Relaxed structures from a DFT study of the aqueous oxidation of the Ge-Sn bond of GeH3-SnH3 (a cluster model of GeSn) by peracetic acid; 3 further explicit waters, one-step oxidation

They can include metastable forms and fragments. Learned potentials proposed many of the starting structures.

The reactants' complex (2 C, 1 Ge, 16 H, 6 O and 1 Sn atoms, singlet), relaxed in B3LYP-D4 in a continuum of water:
26
pbc="F F F"
Ge 0.256 -2.102 -0.785
Sn 1.869 -2.062 1.265
O 0.016 2.331 0.915
O -0.349 1.165 1.658
C -1.571 0.694 1.334
C -1.926 -0.486 2.184
O -2.269 1.177 0.465
O -1.45 2.17 -2.051
O 2.084 1.556 -0.455
O 0.919 1.058 -2.851
H -0.645 -0.858 -0.834
H 1.069 -2.149 -2.098
H -0.645 -3.355 -0.737
H 2.886 -3.447 1.258
H 1.029 -2.028 2.759
H 2.898 -0.683 1.212
H 0.022 1.401 -2.61
H -1.947 -1.375 1.534
H -2.937 -0.333 2.59
H -1.206 -0.644 2.995
H -2.224 1.946 -2.59
H -1.682 1.878 -1.143
H 2.451 0.742 -0.073
H 0.829 1.999 0.396
H 1.725 1.299 -1.346
H 0.796 0.106 -2.99

The products' complex (2 C, 1 Ge, 16 H, 6 O and 1 Sn atoms, singlet), relaxed in B3LYP-D4 in a continuum of water:
26
pbc="F F F"
Ge -3.521 -1.508 -1.792
Sn -0.131 -0.591 -0.455
O -2.315 -1.467 -0.403
O 1.546 1.463 1.4
C 2.305 1.068 0.496
C 3.732 1.552 0.402
O 1.939 0.228 -0.419
O -0.954 1.309 2.63
O -3.096 -0.228 1.834
O 3.625 -0.68 -2.397
H -2.742 -2.201 -2.913
H -3.887 -0.054 -2.127
H -4.724 -2.319 -1.292
H 0.028 -1.293 1.079
H -0.824 0.943 -0.673
H 0.225 -1.52 -1.83
H 3.083 -1.312 -2.891
H 3.885 2.049 -0.569
H 4.415 0.689 0.437
H 3.97 2.248 1.216
H -0.108 1.315 2.128
H -1.205 2.242 2.706
H -3.266 -0.825 2.579
H -2.696 -1.066 0.431
H -2.31 0.309 2.107
H 3.029 -0.349 -1.684

A reactant or product on its own (1 Ge, 6 H, 1 O and 1 Sn atoms, singlet), relaxed in B3LYP-D4 in a continuum of water:
9
pbc="F F F"
Ge -1.532 -0.348 0.634
O 0.246 -0.148 0.834
Sn 1.6 0.347 -0.591
H -2.062 -0.738 2.025
H -1.8 -1.461 -0.401
H -2.138 0.989 0.156
H 3.074 0.191 0.249
H 1.391 -0.782 -1.858
H 1.222 1.95 -1.048
